Relaxed structures from a DFT study of an N vacancy near the interface of Al2O3 on Al0.25Ga0.75N(0001)

They can include metastable forms and reference structures, such as a clean host or a free molecule. Learned potentials proposed many of the starting structures, and made any amorphous part.

A reaction's end (Al71Ga56H5N74O79, charge +2), relaxed in r2SCAN:
285
Lattice="11.4785 0 0 -0.4415 11.47 0 -0.3357 -0.4538 23.5157" pbc="T T T"
N 3.487 0.886 0.019
N 5.575 3.178 0.05
N 2.526 3.999 0.125
N 10.943 4.795 0.113
N 7.838 5.495 0.071
N 0.797 10.089 0.069
N 0.351 1.681 0.205
N 8.718 2.401 0.151
N 4.707 6.289 0.206
N 6.915 8.591 0.188
N 6.53 0.162 0.314
N 1.73 7.077 0.279
N 10.035 7.841 0.331
N 3.943 9.326 0.255
N 9.109 10.921 0.339
Al 5.172 1.459 0.715
Ga 2.181 2.179 0.704
Ga 10.467 3.01 0.733
Ga 7.343 3.72 0.676
Ga 2.563 10.62 0.743
Ga 4.32 4.464 0.757
Ga 1.213 5.252 0.793
Ga 9.564 5.997 0.8
Ga 6.534 6.761 0.771
Al 3.482 7.571 0.837
Ga 0.35 8.346 0.839
Al 5.66 9.835 0.85
Ga 10.951 11.335 0.797
Al 8.274 0.723 0.867
Ga 8.658 9.085 0.887
N 5.164 1.391 2.671
N 2.149 2.166 2.704
N 10.508 2.969 2.704
N 7.393 3.724 2.69
N 4.309 4.488 2.732
N 6.515 6.793 2.736
N 3.391 7.555 2.733
N 5.653 9.89 2.746
N 2.547 10.662 2.719
N 8.226 0.687 2.755
N 1.233 5.298 2.762
N 9.606 6.008 2.765
N 0.388 8.297 2.791
N 8.714 9.08 2.813
N 10.939 11.369 2.765
Al 6.49 0.181 3.325
Al 3.442 0.923 3.304
Ga 0.36 1.707 3.31
Ga 8.727 2.477 3.339
Ga 5.635 3.191 3.303
Ga 2.545 3.977 3.316
Ga 7.825 5.5 3.345
Ga 4.747 6.282 3.338
Ga 3.866 9.356 3.331
Ga 9.132 10.883 3.34
Ga 10.942 4.746 3.368
Al 1.678 7.039 3.364
Ga 10.063 7.799 3.364
Ga 6.939 8.572 3.388
Ga 0.811 10.098 3.362
N 6.51 0.177 5.236
N 3.408 0.879 5.246
N 0.315 1.715 5.326
N 8.788 2.472 5.316
N 5.644 3.211 5.275
N 2.543 3.969 5.309
N 10.925 4.697 5.344
N 7.809 5.541 5.31
N 4.79 6.311 5.308
N 1.662 7.027 5.275
N 10.032 7.831 5.328
N 6.979 8.556 5.35
N 3.833 9.38 5.296
N 0.814 10.119 5.336
N 9.129 10.826 5.324
Ga 11.332 -0.112 5.765
Ga 8.263 0.689 5.898
Ga 5.179 1.433 5.886
Ga 2.122 2.18 5.851
Al 10.5 2.961 5.943
Ga 7.414 3.735 5.903
Ga 4.332 4.509 5.873
Ga 1.212 5.251 5.936
Ga 9.6 6.019 5.909
Al 6.527 6.801 5.895
Ga 3.428 7.574 5.905
Ga 0.34 8.311 5.923
Al 8.721 9.063 5.9
Ga 5.628 9.862 5.897
Al 2.55 10.613 5.906
H 0.989 0.253 7.447
N 5.141 1.456 7.844
N 4.283 4.504 7.822
N 6.541 6.81 7.789
N 8.767 9.09 7.804
N 2.55 10.619 7.824
N 0.1 -0.006 7.905
N 8.291 0.711 7.872
N 10.502 2.911 7.871
N 7.44 3.7 7.865
N 1.251 5.199 7.923
N 9.618 6.009 7.859
N 3.432 7.63 7.865
N 0.349 8.288 7.883
N 5.59 9.882 7.852
Ga 5.635 3.241 8.441
Ga 4.772 6.32 8.416
Ga 6.953 8.611 8.437
Ga 6.478 0.193 8.504
Ga 3.368 0.961 8.495
Al 8.728 2.459 8.473
Al 2.62 4.063 8.51
Ga 10.899 4.739 8.529
Ga 7.84 5.525 8.472
Ga 1.694 7.04 8.514
Ga 10.059 7.776 8.517
Al 3.87 9.385 8.469
Ga 9.073 10.836 8.504
Ga 0.873 9.977 8.62
Al 0.193 1.726 8.688
N 4.772 6.285 10.33
N 8.781 2.466 10.352
N 5.604 3.276 10.37
N 2.654 3.978 10.386
N 7.814 5.539 10.418
N 6.949 8.711 10.366
N 3.86 9.424 10.361
N 9.247 10.887 10.405
N 6.462 0.216 10.458
N 3.35 0.905 10.463
N 0.294 1.697 10.548
N 10.875 4.701 10.489
N 1.7 7.027 10.479
N 10.069 7.758 10.456
N 0.86 10.028 10.537
Ga 7.403 3.722 10.928
Ga 1.23 5.209 10.913
Ga 5.123 1.526 11.036
Al 4.401 4.572 11.001
Ga 6.509 6.872 10.97
Ga 3.503 7.606 10.984
Ga 8.756 9.101 11.013
Al 5.602 9.914 11
Ga 8.282 0.687 11.071
Ga 2.095 2.24 11.114
Al 10.435 2.957 11.102
Al 2.568 10.602 11.127
Ga -0.053 -0.204 11.225
Ga 9.533 6.016 11.198
Ga 0.341 8.234 11.185
H 8.367 0.595 12.596
O 7.333 3.344 12.745
O 4.755 4.773 12.75
O 1.183 4.998 12.727
O 6.613 7.365 12.723
O 5.339 9.923 12.732
O 4.716 2.034 12.838
O 3.887 7.489 12.777
O 9.084 8.964 12.822
O 10.393 2.99 12.9
O 2.598 10.797 12.905
O 1.865 2.439 13
O 9.006 6.107 13.015
O -0.241 10.727 13
O 0.245 7.866 13.06
Al 5.69 3.384 13.641
Al 8.168 7.653 13.575
Al 0.496 3.598 13.707
Al 5.336 8.308 13.712
Al 8.738 2.857 13.789
Al 4.007 6.045 13.808
Al 0.855 6.373 13.813
Al 4.17 10.751 13.847
Al 3.311 2.175 14.008
Al 10.581 9.181 13.99
Al 1.145 11.161 14.211
O 8.689 1.267 14.611
O -0.352 5.319 14.584
O 2.429 6.172 14.657
O 5.549 0.424 14.818
O 4.161 3.541 14.844
Al 9.346 5.702 14.816
O 6.98 8.572 14.759
O 5.122 6.788 14.915
O 4.254 9.318 14.872
O 3.102 0.683 14.995
O 9.628 7.604 14.982
O 0.443 0.806 15.07
O 6.716 2.917 15.078
O 9.038 3.955 15.078
O 0.745 9.642 15.121
O 9.477 10.197 15.128
Al 10.169 0.452 15.27
O 0.891 3.357 15.421
Al 7.054 1.086 15.451
O 7.536 5.86 15.52
Al 8.005 9.557 15.864
Al 6.524 7.241 16.022
Al 7.502 4.149 16.196
Al -0.1 4.75 16.347
Al 4.521 0.765 16.369
Al 2.372 6.37 16.428
O 7.268 11.024 16.427
Al 0.558 1.937 16.57
Al 4.346 3.874 16.593
Al 4.043 9.044 16.566
O 2.529 8.117 16.733
O 10.306 1.304 16.782
O 9.76 5.697 16.813
O 0.738 6.187 16.831
Al 0.996 9.113 16.781
Al 9.663 7.478 16.921
O 6.155 1.359 17.045
O 7.999 8.168 16.98
O 3.81 2.276 17.126
O 5.93 4.434 17.223
O 5.319 7.954 17.226
O 3.261 5.122 17.296
O 10.808 8.793 17.304
O 3.959 10.674 17.305
O -0.197 3.425 17.563
O 8.489 3.717 17.679
Al 7.158 0.309 17.953
O 1.518 1.331 18.002
Al 9.608 2.397 17.965
O 1.57 9.812 18.367
Al 9.078 5.258 18.568
O 8.486 1.122 18.667
Al 3.256 2.236 18.807
O 9.727 7.115 18.863
Al 5.068 7.586 18.949
Al 5.886 4.552 19.049
Al 10.278 9.226 18.977
Al 1.521 -0.08 19.108
O 5.899 10.718 19.102
O 2.104 3.597 19.222
Al 2.92 5.228 19.25
O 8.679 10.028 19.217
Al 4.085 10.576 19.225
O -0.633 10.935 19.183
Al 0.278 3.367 19.348
O 4.644 5.923 19.309
O 1.676 6.568 19.348
O 3.743 8.736 19.271
O 3.397 0.532 19.481
O 10.558 2.069 19.489
O 4.785 3.193 19.522
O 10.639 4.846 19.515
Al 1.943 8.371 19.528
Al 9.846 0.4 19.573
O 7.52 5.133 19.577
Al -0.184 6.583 19.705
Al 7.104 9.611 19.73
O 6.496 8.016 19.81
O 0.113 8.439 19.958
O 1.578 -0.343 21.027
O 6.7 1.982 21.224
O 0.539 3.522 21.23
O 3.03 5.048 21.179
O 3.981 10.532 21.2
O 9.292 0.529 21.301
O 3.402 2.208 21.437
Al 5.216 2.85 21.398
O 5.784 4.672 21.425
O 2.041 8.584 21.351
Al 3.179 0.379 21.542
O 8.92 3.767 21.474
Al 7.579 5.046 21.505
O 10.818 6.294 21.469
O 7.226 9.678 21.504
O 8.012 6.84 21.611
O 4.818 7.556 21.601
O 10.015 9.198 21.632
Al 0.466 9.517 21.624
Al 2.233 3.558 21.749
Al 10.582 4.467 21.699
Al 6.618 7.991 21.749
Al 8.323 2.037 21.761
Al 4.461 5.811 21.847
Al 3.665 8.919 21.898
Al 9.621 7.46 22.015
Al 8.74 10.395 22.028
H 0.008 1.201 22.698
H 6.221 -0.311 22.803
H 1.361 6.643 22.773

A reaction's end (Al71Ga56H5N74O79, charge +2), relaxed in r2SCAN:
285
Lattice="11.4785 0 0 -0.4415 11.47 0 -0.3357 -0.4538 23.5157" pbc="T T T"
N 3.493 0.887 0.019
N 5.582 3.179 0.045
N 2.532 4.002 0.127
N 10.947 4.797 0.116
N 7.842 5.497 0.07
N 0.801 10.093 0.065
N 0.357 1.684 0.199
N 8.723 2.401 0.151
N 4.713 6.292 0.203
N 6.921 8.595 0.188
N 6.538 0.165 0.314
N 1.734 7.083 0.283
N 10.038 7.846 0.331
N 3.948 9.33 0.252
N 9.116 10.924 0.334
Al 5.18 1.46 0.712
Ga 2.184 2.178 0.703
Ga 10.473 3.008 0.734
Ga 7.351 3.721 0.675
Ga 2.566 10.622 0.744
Ga 4.33 4.467 0.751
Ga 1.218 5.256 0.79
Ga 9.567 6.003 0.797
Ga 6.54 6.766 0.77
Al 3.49 7.576 0.832
Ga 0.351 8.356 0.839
Al 5.666 9.838 0.849
Ga 10.956 11.34 0.797
Al 8.284 0.722 0.872
Ga 8.665 9.095 0.893
N 5.176 1.394 2.668
N 2.154 2.166 2.702
N 10.515 2.967 2.706
N 7.402 3.728 2.689
N 4.322 4.493 2.725
N 6.523 6.801 2.736
N 3.4 7.563 2.729
N 5.659 9.895 2.745
N 2.55 10.666 2.718
N 8.24 0.685 2.759
N 1.239 5.306 2.768
N 9.608 6.016 2.762
N 0.389 8.312 2.792
N 8.723 9.094 2.817
N 10.947 11.377 2.755
Al 6.504 0.184 3.326
Al 3.453 0.925 3.298
Ga 0.364 1.7 3.327
Ga 8.731 2.474 3.339
Ga 5.645 3.193 3.3
Ga 2.56 3.975 3.293
Ga 10.936 4.746 3.349
Ga 7.829 5.504 3.344
Ga 4.755 6.288 3.332
Al 1.684 7.059 3.341
Ga 3.872 9.368 3.329
Ga 10.063 7.809 3.364
Ga 6.95 8.582 3.391
Ga 0.807 10.119 3.379
Ga 9.159 10.893 3.378
N 6.522 0.18 5.236
N 3.422 0.886 5.238
N 0.327 1.727 5.337
N 8.788 2.473 5.315
N 5.651 3.215 5.272
N 2.56 3.975 5.289
N 10.927 4.705 5.335
N 7.812 5.546 5.311
N 4.795 6.318 5.306
N 1.671 7.058 5.261
N 10.032 7.837 5.33
N 3.839 9.391 5.296
N 0.822 10.131 5.341
N 9.173 10.841 5.345
N 6.987 8.565 5.352
Ga 2.132 2.175 5.828
Ga 1.229 5.284 5.798
Ga 11.383 -0.089 5.945
Ga 8.282 0.677 5.914
Ga 5.193 1.433 5.886
Al 10.495 2.958 5.93
Ga 7.421 3.736 5.901
Ga 4.345 4.513 5.867
Ga 9.601 6.029 5.905
Al 6.533 6.812 5.895
Ga 3.442 7.589 5.885
Ga 0.334 8.335 5.906
Al 8.729 9.086 5.916
Ga 5.636 9.87 5.898
Al 2.549 10.626 5.91
H 0.914 4.035 7.497
N 5.142 1.456 7.842
N 4.309 4.504 7.82
N 6.528 6.816 7.79
N 8.746 9.091 7.819
N 2.549 10.631 7.819
N -0.076 -0.064 7.918
N 8.27 0.699 7.882
N 10.501 2.9 7.871
N 7.451 3.704 7.864
N 1.215 4.957 7.861
N 9.601 6.02 7.861
N 3.428 7.625 7.854
N 0.329 8.309 7.869
N 5.579 9.878 7.852
Ga 5.658 3.228 8.44
Ga 4.775 6.315 8.422
Ga 6.953 8.623 8.443
Ga 6.482 0.189 8.504
Ga 3.351 0.976 8.475
Al 8.716 2.432 8.469
Ga 7.814 5.532 8.473
Ga 10.033 7.796 8.519
Al 3.862 9.409 8.467
Ga 0.798 10.109 8.543
Ga 9.154 10.861 8.507
Al 0.169 1.617 8.638
Al 2.713 3.974 8.552
Ga 10.763 4.719 8.601
Ga 1.713 7.236 8.561
N 8.774 2.459 10.349
N 4.762 6.276 10.335
N 5.603 3.27 10.37
N 2.662 3.966 10.407
N 7.805 5.536 10.421
N 6.926 8.7 10.374
N 3.842 9.411 10.358
N 9.202 10.878 10.449
N 6.443 0.206 10.459
N 3.343 0.899 10.454
N 0.287 1.677 10.519
N 10.858 4.693 10.518
N 1.686 7.009 10.458
N 10.052 7.754 10.458
N 0.839 10.031 10.497
Ga 7.403 3.713 10.931
Ga 1.225 5.186 10.905
Ga 5.112 1.515 11.031
Al 4.408 4.562 11.017
Ga 6.5 6.869 10.977
Ga 3.508 7.6 10.993
Ga 8.729 9.102 11.024
Al 5.584 9.91 11.003
Ga 8.26 0.676 11.08
Ga 2.078 2.212 11.11
Al 10.432 2.923 11.097
Al 2.542 10.597 11.108
Ga 9.515 6.023 11.217
Ga 0.317 8.251 11.172
Ga -0.523 11.248 11.221
H 8.294 0.661 12.61
O 7.332 3.35 12.749
O 1.185 4.996 12.719
O 6.596 7.355 12.732
O 5.317 9.916 12.734
O 4.712 2.03 12.836
O 4.762 4.77 12.759
O 3.868 7.478 12.783
O 9.072 8.942 12.831
O 10.395 2.973 12.896
O 2.579 10.784 12.89
O 1.858 2.432 12.995
O 8.992 6.098 13.025
O 0.245 7.855 13.041
O -0.25 10.705 12.997
Al 5.691 3.374 13.644
Al 8.151 7.641 13.586
Al 0.493 3.592 13.703
Al 5.322 8.309 13.719
Al 8.737 2.845 13.786
Al 4.004 6.035 13.817
Al 0.854 6.369 13.808
Al 4.147 10.755 13.851
Al 3.306 2.167 14.004
Al 10.569 9.166 13.991
Al 1.138 11.14 14.199
O 8.695 1.262 14.622
O -0.351 5.309 14.576
O 2.424 6.161 14.659
O 5.555 0.414 14.818
O 4.157 3.533 14.842
Al 9.345 5.695 14.821
O 6.971 8.568 14.765
O 5.112 6.787 14.923
O 4.238 9.317 14.874
O 3.114 0.66 14.976
O 9.633 7.596 14.984
O 0.449 0.791 15.069
O 6.715 2.909 15.08
O 9.037 3.947 15.074
O 0.742 9.624 15.116
O 9.474 10.188 15.131
Al 10.173 0.441 15.274
O 0.89 3.347 15.416
Al 7.057 1.077 15.453
O 7.532 5.856 15.517
Al 8.002 9.551 15.87
Al 6.52 7.235 16.028
Al 7.503 4.142 16.194
Al -0.099 4.742 16.344
Al 4.529 0.758 16.369
Al 2.369 6.363 16.43
O 7.268 11.017 16.433
Al 0.562 1.928 16.568
Al 4.347 3.867 16.592
Al 4.039 9.04 16.57
O 2.528 8.109 16.737
O 10.314 1.294 16.785
O 9.76 5.689 16.808
O 0.735 6.18 16.829
Al 0.994 9.106 16.78
Al 9.665 7.471 16.924
O 6.158 1.355 17.047
O 7.999 8.159 16.981
O 3.81 2.267 17.121
O 5.93 4.43 17.221
O 5.319 7.953 17.229
O 3.262 5.114 17.295
O 10.808 8.789 17.305
O 3.962 10.67 17.307
O -0.194 3.419 17.56
O 8.491 3.712 17.676
Al 7.161 0.307 17.956
O 1.523 1.327 18
Al 9.613 2.393 17.963
O 1.571 9.809 18.364
Al 9.081 5.252 18.567
O 8.49 1.12 18.666
Al 3.257 2.232 18.804
O 9.729 7.106 18.86
Al 5.888 4.549 19.048
Al 5.07 7.585 18.952
Al 10.282 9.226 18.977
Al 1.526 -0.083 19.107
O 5.902 10.716 19.104
O 2.106 3.593 19.221
Al 2.923 5.224 19.25
O 8.683 10.026 19.212
Al 4.089 10.575 19.227
O -0.629 10.933 19.185
Al 0.281 3.365 19.347
O 4.646 5.921 19.308
O 1.679 6.564 19.345
O 3.744 8.735 19.271
O 3.4 0.53 19.48
O 10.562 2.067 19.488
O 4.786 3.191 19.518
O 10.643 4.842 19.513
Al 1.946 8.368 19.526
Al 9.85 0.399 19.572
O 7.523 5.13 19.574
Al -0.182 6.579 19.703
Al 7.109 9.609 19.729
O 6.5 8.013 19.809
O 0.116 8.434 19.955
O 1.583 -0.344 21.026
O 6.705 1.983 21.221
O 0.543 3.522 21.231
O 3.033 5.047 21.179
O 3.985 10.532 21.2
O 9.295 0.529 21.299
O 2.044 8.582 21.35
O 3.406 2.208 21.438
Al 5.221 2.849 21.397
O 5.787 4.671 21.422
Al 3.183 0.379 21.542
O 8.925 3.767 21.474
Al 7.583 5.046 21.503
O 10.82 6.293 21.468
O 7.231 9.677 21.502
O 8.016 6.84 21.609
O 4.823 7.557 21.599
O 10.019 9.198 21.628
Al 0.47 9.517 21.623
Al 2.237 3.557 21.749
Al 10.585 4.466 21.701
Al 8.327 2.036 21.762
Al 4.466 5.812 21.844
Al 6.623 7.992 21.75
Al 3.669 8.92 21.896
Al 9.624 7.461 22.014
Al 8.744 10.396 22.026
H 0.014 1.206 22.692
H 6.233 -0.308 22.803
H 1.362 6.65 22.777

A reaction's end (Al71Ga56H5N74O79, charge +2), relaxed in r2SCAN:
285
Lattice="11.4785 0 0 -0.4415 11.47 0 -0.3357 -0.4538 23.5157" pbc="T T T"
N 3.491 0.879 0.017
N 5.575 3.173 0.047
N 2.528 3.995 0.124
N 10.945 4.788 0.117
N 7.84 5.49 0.07
N 0.801 10.079 0.061
N 0.355 1.675 0.199
N 8.719 2.393 0.152
N 4.709 6.283 0.207
N 6.919 8.586 0.187
N 6.532 0.155 0.31
N 1.732 7.071 0.281
N 10.037 7.836 0.332
N 3.945 9.319 0.253
N 9.112 10.913 0.327
Al 5.176 1.452 0.712
Ga 2.185 2.172 0.7
Ga 10.471 2.999 0.734
Ga 7.343 3.716 0.671
Ga 2.564 10.613 0.743
Ga 4.322 4.458 0.757
Ga 1.216 5.245 0.793
Ga 9.565 5.994 0.8
Ga 6.537 6.758 0.771
Al 3.484 7.566 0.837
Ga 0.352 8.342 0.842
Al 5.662 9.828 0.849
Ga 10.954 11.324 0.786
Al 8.278 0.709 0.863
Ga 8.662 9.085 0.89
N 8.233 0.668 2.748
N 5.172 1.385 2.669
N 2.156 2.16 2.697
N 10.511 2.954 2.71
N 7.389 3.723 2.684
N 4.308 4.483 2.734
N 6.517 6.791 2.736
N 3.391 7.549 2.734
N 5.654 9.884 2.743
N 2.548 10.656 2.716
N 10.945 11.352 2.74
N 1.233 5.29 2.765
N 9.608 6.003 2.768
N 0.39 8.292 2.793
N 8.719 9.081 2.816
Al 6.497 0.172 3.323
Al 3.449 0.915 3.299
Ga 0.371 1.672 3.297
Ga 8.713 2.461 3.312
Ga 5.633 3.186 3.301
Ga 2.544 3.968 3.315
Ga 7.825 5.497 3.342
Ga 4.749 6.279 3.337
Ga 3.866 9.354 3.33
Ga 10.941 4.738 3.356
Al 1.679 7.035 3.363
Ga 10.064 7.799 3.365
Ga 6.945 8.572 3.389
Ga 0.807 10.098 3.375
Ga 9.157 10.882 3.368
N 6.515 0.171 5.234
N 3.416 0.877 5.241
N 0.333 1.681 5.29
N 8.758 2.455 5.286
N 5.64 3.211 5.275
N 2.537 3.963 5.319
N 7.81 5.541 5.312
N 4.792 6.308 5.309
N 1.661 7.015 5.277
N 10.031 7.828 5.332
N 6.982 8.557 5.35
N 3.836 9.377 5.294
N 0.827 10.105 5.334
N 9.17 10.833 5.336
N 10.915 4.672 5.352
Ga 2.116 2.162 5.832
Al 10.483 2.894 5.806
Ga 8.274 0.664 5.904
Ga 5.185 1.427 5.883
Ga 7.411 3.734 5.892
Ga 4.329 4.507 5.872
Ga 1.203 5.246 5.921
Ga 9.6 6.018 5.894
Al 6.528 6.806 5.896
Ga 3.43 7.575 5.896
Ga 0.342 8.311 5.919
Al 8.724 9.08 5.905
Ga 5.629 9.861 5.898
Al 2.549 10.612 5.908
Ga 10.947 11.347 5.935
H 11.218 3.519 7.745
N 5.139 1.463 7.841
N 10.552 2.741 7.768
N 4.272 4.507 7.824
N 6.532 6.818 7.791
N 8.73 9.119 7.81
N 2.558 10.621 7.816
N -0.058 -0.12 7.907
N 8.288 0.729 7.875
N 7.451 3.717 7.857
N 1.232 5.21 7.937
N 9.586 6.07 7.857
N 3.441 7.638 7.86
N 0.345 8.295 7.881
N 5.585 9.892 7.852
Ga 5.636 3.242 8.435
Ga 4.77 6.323 8.417
Ga 6.948 8.63 8.441
Ga 6.492 0.202 8.499
Ga 3.363 0.952 8.48
Al 8.721 2.464 8.461
Al 2.616 4.059 8.523
Ga 7.817 5.54 8.481
Ga 1.716 7.101 8.519
Ga 10.03 7.875 8.511
Al 3.867 9.4 8.468
Ga 0.823 10.061 8.543
Ga 9.163 10.88 8.502
Al 0.291 1.528 8.621
Ga 10.941 5.146 8.717
N 8.801 2.491 10.326
N 4.77 6.287 10.332
N 5.616 3.281 10.364
N 2.662 3.976 10.394
N 7.817 5.55 10.425
N 6.936 8.711 10.373
N 3.859 9.429 10.36
N 9.213 10.891 10.445
N 6.464 0.223 10.457
N 3.357 0.907 10.453
N 0.307 1.683 10.499
N 10.893 4.739 10.547
N 1.705 7.037 10.481
N 10.063 7.77 10.456
N 0.852 10.041 10.501
Ga 7.414 3.727 10.926
Ga 5.126 1.527 11.028
Al 4.415 4.572 11.002
Ga 1.288 5.223 10.96
Ga 6.501 6.882 10.976
Ga 3.512 7.619 10.989
Ga 8.735 9.117 11.026
Al 5.597 9.924 11.002
Ga 8.282 0.7 11.065
Ga 2.094 2.226 11.102
Al 10.46 2.943 11.068
Al 2.555 10.604 11.11
Ga 9.508 6.054 11.244
Ga 0.342 8.259 11.175
Ga -0.51 11.252 11.22
H 8.334 0.72 12.594
O 7.34 3.355 12.741
O 6.608 7.364 12.731
O 5.335 9.925 12.735
O 4.719 2.036 12.831
O 4.762 4.775 12.751
O 1.212 4.998 12.755
O 3.886 7.488 12.781
O 9.078 8.95 12.832
O 10.408 2.987 12.872
O 2.59 10.792 12.892
O 1.864 2.431 12.989
O 8.99 6.105 13.037
O -0.243 10.712 12.998
O 0.241 7.857 13.051
Al 5.694 3.383 13.638
Al 8.157 7.653 13.595
Al 0.501 3.589 13.705
Al 5.332 8.312 13.717
Al 8.749 2.847 13.771
Al 4.01 6.044 13.813
Al 0.857 6.379 13.83
Al 4.159 10.755 13.847
Al 3.313 2.17 13.999
Al 10.577 9.172 13.992
Al 1.144 11.149 14.201
O 8.698 1.267 14.618
O -0.353 5.312 14.58
O 2.435 6.181 14.666
O 5.554 0.42 14.817
O 4.157 3.539 14.838
Al 9.345 5.697 14.83
O 6.977 8.573 14.769
O 5.122 6.788 14.919
O 4.247 9.319 14.872
O 3.111 0.671 14.98
O 9.631 7.6 14.99
O 0.448 0.799 15.066
O 6.712 2.912 15.075
O 9.037 3.946 15.065
O 0.747 9.633 15.119
O 9.478 10.192 15.131
Al 10.174 0.445 15.274
Al 7.058 1.084 15.45
O 0.894 3.35 15.418
O 7.536 5.856 15.525
Al 8.007 9.554 15.874
Al 6.523 7.237 16.03
Al 7.502 4.14 16.191
Al -0.095 4.744 16.345
Al 4.528 0.761 16.367
Al 2.375 6.369 16.435
O 7.271 11.022 16.43
Al 0.564 1.93 16.569
Al 4.346 3.869 16.589
Al 4.043 9.043 16.568
O 2.531 8.115 16.741
O 10.316 1.294 16.786
O 9.763 5.689 16.809
O 0.737 6.187 16.821
Al 0.996 9.111 16.782
Al 9.666 7.473 16.927
O 6.159 1.358 17.044
O 8 8.163 16.985
O 3.81 2.27 17.121
O 5.93 4.428 17.22
O 5.32 7.953 17.228
O 3.261 5.114 17.296
O 10.81 8.791 17.307
O 3.962 10.673 17.305
O -0.192 3.42 17.56
O 8.493 3.711 17.671
Al 7.159 0.308 17.954
O 1.524 1.325 18.001
Al 9.612 2.392 17.963
O 1.572 9.809 18.367
Al 9.08 5.25 18.566
O 8.489 1.12 18.666
Al 3.257 2.23 18.804
O 9.729 7.105 18.86
Al 5.887 4.545 19.046
Al 5.069 7.581 18.95
Al 10.282 9.224 18.98
Al 1.525 -0.084 19.109
O 5.902 10.713 19.1
O 2.106 3.591 19.222
O 8.682 10.024 19.213
Al 4.088 10.572 19.227
O -0.63 10.932 19.186
Al 0.281 3.364 19.347
Al 2.923 5.221 19.251
O 4.647 5.917 19.306
O 1.679 6.56 19.342
O 3.745 8.732 19.269
O 3.4 0.528 19.481
O 10.561 2.065 19.487
O 4.786 3.187 19.519
O 10.641 4.84 19.511
Al 1.947 8.365 19.524
Al 9.849 0.397 19.572
O 7.523 5.124 19.574
Al -0.183 6.576 19.704
Al 7.107 9.604 19.725
O 6.5 8.008 19.806
O 0.117 8.43 19.955
O 1.582 -0.351 21.026
O 6.702 1.979 21.223
O 0.541 3.519 21.229
O 3.033 5.043 21.179
O 3.984 10.526 21.199
O 9.293 0.525 21.298
O 2.045 8.574 21.347
O 3.404 2.203 21.437
Al 5.218 2.845 21.397
O 5.786 4.667 21.424
Al 3.183 0.374 21.542
O 8.923 3.761 21.474
Al 7.582 5.04 21.503
O 10.819 6.287 21.468
O 7.227 9.672 21.499
O 8.015 6.834 21.608
O 4.822 7.55 21.599
O 10.017 9.189 21.624
Al 0.471 9.508 21.621
Al 2.235 3.553 21.748
Al 10.583 4.461 21.702
Al 6.622 7.985 21.748
Al 8.325 2.03 21.762
Al 4.464 5.806 21.848
Al 3.668 8.913 21.897
Al 9.623 7.454 22.016
Al 8.741 10.388 22.02
H 0.012 1.201 22.692
H 6.221 -0.319 22.799
H 1.362 6.638 22.775
